Relaxed surfaces of Ag2Hg2GaAsSe6 (Cm)

Miller indices refer to the conventional cell with roughly a = 7.2 Å, b = 12.6 Å, c = 7.7 Å, beta = 97.0°. A slab's termination, or an adsorbate's site, needn't be the most stable one. Unless it was free, the lattice is the bulk crystal's, which may come from another functional.

A (111) slab (6 Ag, 3 As, 3 Ga, 6 Hg and 18 Se atoms), relaxed in r2SCAN+rVV10 with the first 12 atoms held:
36
Lattice="6.9411 0 0 3.0022 10.0282 0 0 0 26.9684" pbc="T T F"
Hg 6.617 8.779 11.557
Se 2.919 6.171 11.706
As 3.901 3.977 11.993
Se 6.235 4.347 12.547
Se 4.135 9.776 12.539
Ag 7.187 2.053 13.488
Ga 2.978 7.885 13.462
Se 2.848 3.017 13.959
Se 7.635 8.424 13.973
Hg 6.352 5.949 14.561
Ag 4.314 0.925 14.685
Se 4.099 7.099 15.411
Se 3.192 0.118 7.21
As 7.264 8.066 7.602
Se 4.158 3.876 7.752
Se 2.658 8.426 8.082
Hg 6.384 3.328 8.647
Ga 3.411 1.812 8.882
Ag 3.606 6.111 9.055
Se 6.231 7.12 9.593
Se 1.335 2.478 9.996
Hg 9.833 9.749 10.246
Ag 7.79 5.179 10.405
Se 4.602 1.175 10.871
Hg 3.123 4.601 15.973
Se 6.394 2.102 16.113
As 3.358 9.879 16.463
Se 7.578 5.661 16.831
Se 2.789 0.221 16.939
Ag 7.413 8.199 17.473
Ga 6.355 3.879 17.943
Se 4.063 4.4 18.412
Ag 3.54 6.906 18.389
Hg 2.093 1.952 18.617
Se 9.542 9.247 18.623
Se 7.432 3.26 19.943

A (100) slab (8 Ag, 4 As, 4 Ga, 8 Hg and 24 Se atoms), relaxed in r2SCAN+rVV10 with the first 24 atoms held:
48
Lattice="7.3701 0 0 0 12.0464 0 0 0 26.7613" pbc="T T F"
As 0.829 6.023 10.616
Ag 0.419 1.655 10.834
Ag 0.419 10.391 10.834
Se 5.314 1.982 11.711
Se 5.345 6.023 11.654
Se 5.314 10.064 11.711
Se 1.292 4.071 11.984
Se 1.292 7.975 11.984
Se 2.01 0 12.271
Ga 4.421 0 12.729
Hg 3.762 4.152 12.711
Hg 3.762 7.894 12.711
As 0.348 0 14.032
Ag 7.309 4.368 14.25
Ag 7.309 7.678 14.25
Se 4.864 0 15.07
Se 4.834 4.041 15.127
Se 4.834 8.006 15.127
Se 0.812 1.952 15.4
Se 0.812 10.095 15.4
Se 1.53 6.023 15.687
Hg 3.281 1.871 16.127
Ga 3.941 6.023 16.145
Hg 3.281 10.175 16.127
As 1.192 0 7.391
Se 6.113 0 7.628
Se 5.572 4.231 7.893
Se 5.572 7.815 7.893
Ag 0.649 3.866 8.444
Ag 0.649 8.18 8.444
Se 2.075 1.769 8.758
Se 2.39 6.023 8.812
Se 2.075 10.277 8.758
Hg 5.027 1.993 9.065
Hg 5.027 10.053 9.065
Ga 4.827 6.023 9.295
As 7.142 6.023 17.39
Ag 7.19 1.6 17.806
Ag 7.19 10.447 17.806
Se 4.214 6.023 18.547
Se 4.228 1.868 18.694
Se 4.228 10.179 18.694
Hg 2.601 3.931 18.779
Hg 2.601 8.115 18.779
Se 0.095 4.138 18.887
Se 0.095 7.909 18.887
Ga 2.802 0 19.049
Se 0.612 0 19.713
